Relaxed crystal structures

RbNb4HO5 (P4/mmm), relaxed in r2SCAN:
{"group": "P4/mmm", "cell": {"a": 4.184, "c": 8.194}, "sites": [["Rb", "1a", 0, 0, 0], ["Nb", "2e", 0, 0.5, 0.5], ["Nb", "2h", 0.5, 0.5, 0.254], ["O", "1b", 0, 0, 0.5], ["O", "4i", 0, 0.5, 0.2453], ["H", "1c", 0.5, 0.5, 0]]}
